Relaxed structures from a DFT study of Si in place of Al at the 180° domain wall on (21-30) in wurtzite AlN

They can include metastable forms and reference structures, such as a clean host or a free molecule. Learned potentials proposed many of the starting structures, and made any amorphous part.

The defect with the wall at one place (Al107N108Si, charge +1), relaxed in r2SCAN+rVV10:
216
Lattice="9.6921 0 0 0 8.5401 0 0 3.0522 28.6031" pbc="T T T"
N 2.541 0.247 0.383
N 7.387 0.247 0.384
Al 4.473 0.26 0.39
Al 9.319 0.26 0.39
N 0.117 2.07 0.739
Al 2.05 2.055 0.739
N 4.963 2.07 0.739
Al 6.896 2.055 0.739
N 2.538 5.744 1.445
N 7.385 5.744 1.445
Al 4.474 5.749 1.451
Al 9.32 5.749 1.452
N 0.13 7.571 1.786
Al 2.031 7.564 1.773
N 4.976 7.571 1.786
Al 6.877 7.564 1.773
N 2.552 2.691 2.489
Al 4.455 2.691 2.481
N 7.398 2.691 2.489
Al 9.301 2.691 2.481
N 0.129 4.518 2.845
Al 2.033 4.52 2.832
N 4.975 4.518 2.843
Al 6.879 4.52 2.831
N 2.55 8.18 3.545
Al 4.456 8.183 3.543
N 7.396 8.18 3.545
Al 9.301 8.183 3.543
N 0.128 1.472 3.901
Al 2.034 1.469 3.893
N 4.974 1.472 3.899
Al 6.88 1.469 3.892
N 2.55 5.128 4.605
Al 4.456 5.129 4.599
N 7.397 5.128 4.604
Al 9.302 5.129 4.6
Al 2.035 6.959 4.946
Al 6.881 6.959 4.945
N 0.128 6.96 4.957
N 4.974 6.96 4.956
N 2.551 2.079 5.662
Al 4.457 2.08 5.652
N 7.397 2.079 5.662
Al 9.303 2.08 5.654
N 0.128 3.91 6.021
Al 2.035 3.909 6.005
N 4.974 3.91 6.017
Al 6.881 3.909 6.004
N 2.551 7.569 6.719
Al 4.457 7.57 6.707
N 7.397 7.569 6.718
Al 9.303 7.571 6.708
N 0.128 0.861 7.076
Al 2.035 0.859 7.06
N 4.974 0.859 7.072
Al 6.88 0.858 7.059
N 2.549 4.518 7.782
Al 4.456 4.52 7.766
N 7.399 4.519 7.779
Al 9.305 4.521 7.771
N 4.974 6.35 8.129
Al 6.88 6.35 8.115
N 0.129 6.353 8.132
Al 2.035 6.351 8.116
N 2.551 1.469 8.834
Al 4.458 1.469 8.82
N 7.397 1.469 8.834
Al 9.302 1.471 8.824
N 0.13 3.296 9.207
Al 2.037 3.295 9.176
N 4.973 3.299 9.189
Al 6.879 3.298 9.169
N 2.55 6.962 9.893
Al 4.456 6.961 9.876
N 7.399 6.96 9.892
Al 9.304 6.966 9.876
Al 2.038 8.793 10.23
N 4.973 8.79 10.245
Al 6.879 8.789 10.227
N 0.13 8.803 10.257
Al 4.457 3.906 10.937
N 7.405 3.909 10.948
Al 9.301 3.929 10.937
N 2.543 3.9 10.957
N 0.133 5.739 11.292
Al 2.04 5.738 11.285
N 4.97 5.735 11.296
Al 6.874 5.74 11.283
N 2.541 9.409 12.008
Al 4.457 9.397 11.995
N 7.407 9.399 12.005
Al 9.303 9.375 12.011
Al 6.886 2.681 12.32
Al 2.053 2.695 12.365
N 4.993 2.689 12.359
N 0.109 2.726 12.472
Al 4.457 6.342 13.047
Al 9.301 6.332 13.025
N 2.544 6.337 13.063
N 7.405 6.345 13.054
N 0.135 8.15 13.408
Al 2.043 8.171 13.403
N 4.969 8.171 13.404
Al 6.873 8.175 13.399
N 2.582 3.301 14.107
Al 4.466 3.294 14.11
N 7.5 3.302 14.107
Si 9.278 3.291 14.109
N 0.112 4.996 14.433
Al 2.053 5.104 14.458
N 4.995 5.113 14.456
Al 6.886 5.151 14.468
Al 9.3 8.782 15.146
N 2.549 8.802 15.16
Al 4.457 8.793 15.168
N 7.409 8.791 15.157
N 0.1 2.149 15.396
Al 2.074 2.084 15.481
N 4.986 2.075 15.487
Al 6.905 2.058 15.509
N 2.527 5.744 16.191
Al 4.47 5.757 16.204
N 7.402 5.753 16.198
Al 9.324 5.752 16.219
N 0.126 7.572 16.53
N 4.962 7.566 16.549
Al 2.059 7.562 16.554
Al 6.895 7.56 16.559
Al 0.21 2.722 17.338
N 2.128 2.683 17.301
Al 5.072 2.703 17.335
N 7.008 2.693 17.317
Al 2.635 4.494 17.684
N 4.567 4.507 17.669
Al 7.484 4.502 17.692
N 9.419 4.517 17.675
Al 0.218 8.186 18.393
N 2.15 8.182 18.373
Al 5.059 8.189 18.397
N 6.996 8.187 18.375
Al 2.655 10.002 18.715
N 4.556 10.014 18.709
Al 7.504 10.004 18.721
N 9.405 10.013 18.695
Al 0.236 5.135 19.436
N 2.137 5.13 19.418
Al 5.077 5.132 19.429
N 6.98 5.134 19.42
Al 2.657 6.961 19.779
N 4.559 6.959 19.772
Al 7.5 6.963 19.78
N 9.405 6.96 19.769
Al 0.234 10.624 20.487
N 2.138 10.62 20.467
Al 5.079 10.624 20.489
N 6.986 10.62 20.471
Al 2.656 3.908 20.84
N 4.561 3.911 20.828
Al 7.5 3.91 20.841
N 9.406 3.912 20.826
Al 0.233 7.571 21.546
N 2.138 7.568 21.531
Al 5.079 7.57 21.547
N 6.984 7.569 21.532
Al 2.654 9.399 21.892
N 4.561 9.401 21.883
Al 7.5 9.4 21.893
N 9.407 9.402 21.88
Al 0.232 4.52 22.601
N 2.138 4.519 22.589
Al 5.078 4.52 22.601
N 6.984 4.52 22.59
N 4.561 6.35 22.944
N 9.407 6.35 22.942
Al 2.655 6.349 22.951
Al 7.501 6.35 22.951
N 2.138 10.009 23.646
N 6.985 10.01 23.647
Al 0.231 10.011 23.657
Al 5.077 10.011 23.657
Al 2.656 3.3 24.005
N 4.561 3.301 24.001
Al 7.502 3.3 24.006
N 9.407 3.301 24.001
Al 0.233 6.961 24.712
N 2.138 6.957 24.705
Al 5.078 6.961 24.712
N 6.985 6.958 24.706
Al 2.656 8.787 25.06
N 4.562 8.79 25.059
Al 7.503 8.787 25.06
N 9.408 8.79 25.058
Al 0.233 3.909 25.773
N 2.137 3.911 25.761
Al 5.079 3.909 25.773
N 6.983 3.911 25.762
Al 2.657 5.738 26.123
N 4.56 5.739 26.116
Al 7.503 5.738 26.123
N 9.406 5.739 26.116
Al 0.234 9.406 26.83
N 2.136 9.398 26.818
Al 5.081 9.405 26.831
N 6.982 9.398 26.819
Al 2.638 11.22 27.153
N 4.573 11.225 27.16
Al 7.484 11.221 27.153
N 9.419 11.225 27.16
Al 0.216 6.374 27.865
N 2.149 6.36 27.866
Al 5.062 6.374 27.865
N 6.995 6.36 27.866
Al 2.639 8.169 28.214
N 4.571 8.183 28.221
Al 7.485 8.169 28.214
N 9.418 8.183 28.221

The defect with the wall at one place (Al107N108Si, charge +1), relaxed in r2SCAN+rVV10:
216
Lattice="9.6921 0 0 0 8.5401 0 0 3.0522 28.6031" pbc="T T T"
N 2.541 0.247 0.384
N 7.387 0.247 0.383
Al 4.474 0.26 0.39
Al 9.32 0.26 0.39
N 0.118 2.07 0.739
Al 2.051 2.055 0.739
N 4.964 2.07 0.739
Al 6.897 2.055 0.739
N 2.539 5.744 1.445
N 7.385 5.744 1.445
Al 4.474 5.749 1.451
Al 9.32 5.749 1.452
N 0.131 7.571 1.786
Al 2.032 7.564 1.773
N 4.977 7.571 1.786
Al 6.878 7.564 1.773
N 2.552 2.691 2.489
Al 4.455 2.691 2.481
N 7.399 2.691 2.489
Al 9.301 2.691 2.481
N 0.13 4.518 2.845
Al 2.033 4.52 2.832
N 4.976 4.518 2.843
Al 6.88 4.52 2.831
N 2.55 8.18 3.545
Al 4.456 8.183 3.543
N 7.396 8.18 3.545
Al 9.302 8.183 3.543
N 0.128 1.472 3.901
Al 2.034 1.469 3.893
N 4.974 1.472 3.899
Al 6.88 1.469 3.892
N 2.55 5.127 4.605
Al 4.456 5.129 4.599
N 7.397 5.128 4.604
Al 9.302 5.129 4.6
Al 2.035 6.959 4.946
Al 6.88 6.959 4.945
N 0.128 6.96 4.957
N 4.974 6.959 4.956
N 2.55 2.079 5.662
Al 4.457 2.08 5.652
N 7.397 2.079 5.662
Al 9.303 2.08 5.654
N 0.128 3.91 6.021
Al 2.034 3.909 6.005
N 4.973 3.91 6.017
Al 6.88 3.909 6.004
N 2.55 7.569 6.719
Al 4.457 7.57 6.707
N 7.397 7.569 6.718
Al 9.303 7.571 6.708
N 0.127 0.861 7.076
Al 2.034 0.859 7.059
N 4.973 0.859 7.072
Al 6.879 0.858 7.058
N 2.548 4.518 7.782
Al 4.455 4.52 7.766
N 7.398 4.519 7.779
Al 9.304 4.521 7.771
N 4.973 6.35 8.129
Al 6.879 6.349 8.115
N 0.128 6.353 8.132
Al 2.034 6.35 8.116
N 2.55 1.469 8.833
Al 4.457 1.469 8.82
N 7.396 1.469 8.834
Al 9.301 1.471 8.824
N 0.129 3.296 9.207
Al 2.036 3.295 9.176
N 4.972 3.299 9.19
Al 6.878 3.298 9.17
N 2.549 6.961 9.893
Al 4.455 6.96 9.876
N 7.398 6.96 9.892
Al 9.303 6.966 9.876
Al 2.036 8.793 10.23
N 4.972 8.79 10.245
Al 6.877 8.788 10.226
N 0.129 8.803 10.257
Al 4.456 3.907 10.937
N 7.403 3.909 10.949
Al 9.299 3.929 10.937
N 2.542 3.9 10.958
N 0.132 5.739 11.293
Al 2.039 5.739 11.286
N 4.968 5.736 11.296
Al 6.872 5.741 11.283
N 2.54 9.409 12.006
Al 4.455 9.397 11.993
N 7.405 9.399 12.004
Al 9.301 9.375 12.009
Al 6.886 2.68 12.322
Al 2.052 2.694 12.367
N 4.992 2.688 12.359
N 0.107 2.724 12.472
Al 9.3 6.332 13.027
N 2.542 6.339 13.064
Al 4.456 6.341 13.05
N 7.403 6.347 13.055
N 0.132 8.152 13.407
Al 2.041 8.174 13.403
N 4.967 8.174 13.404
Al 6.871 8.178 13.399
N 2.577 3.297 14.107
Al 4.464 3.296 14.105
N 7.497 3.298 14.106
Si 9.275 3.295 14.104
N 0.107 4.997 14.432
Al 2.051 5.103 14.453
N 4.992 5.115 14.457
Al 6.884 5.149 14.461
Al 9.298 8.774 15.144
N 2.544 8.806 15.159
Al 4.455 8.788 15.167
N 7.405 8.794 15.158
N 0.108 2.156 15.41
Al 2.049 2.092 15.502
N 4.993 2.081 15.504
Al 6.884 2.064 15.538
N 2.544 5.734 16.199
Al 4.452 5.741 16.225
N 7.407 5.738 16.211
Al 9.298 5.734 16.245
N 0.122 7.563 16.527
Al 2.059 7.563 16.548
N 4.959 7.561 16.546
Al 6.894 7.562 16.553
N 2.525 2.695 17.244
Al 4.467 2.711 17.261
N 7.398 2.706 17.251
Al 9.318 2.736 17.267
N 0.125 4.527 17.61
Al 2.057 4.511 17.616
N 4.956 4.519 17.608
Al 6.887 4.511 17.617
Al 0.219 8.186 18.388
N 2.148 8.173 18.37
Al 5.061 8.191 18.393
N 6.996 8.18 18.371
Al 2.636 9.982 18.74
N 4.568 10.002 18.722
Al 7.49 9.985 18.739
N 9.427 10.003 18.704
N 2.155 5.135 19.434
N 6.994 5.136 19.431
Al 0.221 5.143 19.461
Al 5.059 5.141 19.458
Al 2.66 6.956 19.779
N 4.56 6.963 19.774
Al 7.503 6.956 19.777
N 9.405 6.963 19.77
Al 0.237 10.623 20.48
N 2.138 10.621 20.473
Al 5.082 10.622 20.482
N 6.987 10.621 20.471
Al 2.659 3.909 20.836
N 4.561 3.907 20.831
Al 7.503 3.912 20.833
N 9.407 3.908 20.827
Al 0.235 7.575 21.547
N 2.14 7.571 21.531
Al 5.082 7.574 21.549
N 6.987 7.571 21.531
Al 2.657 9.399 21.896
N 4.564 9.403 21.884
Al 7.503 9.4 21.895
N 9.409 9.404 21.881
Al 0.234 4.519 22.603
N 2.14 4.518 22.589
Al 5.081 4.519 22.604
N 6.986 4.518 22.588
N 4.563 6.35 22.942
Al 7.502 6.349 22.95
N 9.409 6.35 22.941
Al 2.656 6.349 22.95
N 2.14 10.01 23.648
N 6.986 10.01 23.647
Al 0.233 10.011 23.657
Al 5.079 10.011 23.658
Al 2.657 3.3 24.006
N 4.563 3.301 24.002
Al 7.503 3.3 24.005
N 9.409 3.301 24.001
Al 0.234 6.961 24.711
N 2.14 6.957 24.705
Al 5.08 6.961 24.712
N 6.986 6.957 24.704
Al 2.658 8.787 25.06
N 4.563 8.79 25.059
Al 7.504 8.787 25.06
N 9.409 8.79 25.058
Al 0.234 3.909 25.773
N 2.138 3.912 25.762
Al 5.08 3.909 25.774
N 6.984 3.911 25.762
Al 2.658 5.738 26.123
N 4.561 5.739 26.116
Al 7.505 5.738 26.123
N 9.407 5.739 26.116
Al 0.235 9.405 26.83
N 2.137 9.398 26.819
Al 5.082 9.405 26.831
N 6.983 9.398 26.819
Al 2.639 11.22 27.153
N 4.574 11.225 27.16
Al 7.485 11.221 27.153
N 9.42 11.225 27.16
Al 0.217 6.374 27.865
N 2.15 6.36 27.866
Al 5.063 6.374 27.865
N 6.996 6.36 27.866
Al 2.64 8.169 28.214
N 4.572 8.183 28.221
Al 7.486 8.169 28.214
N 9.418 8.183 28.221
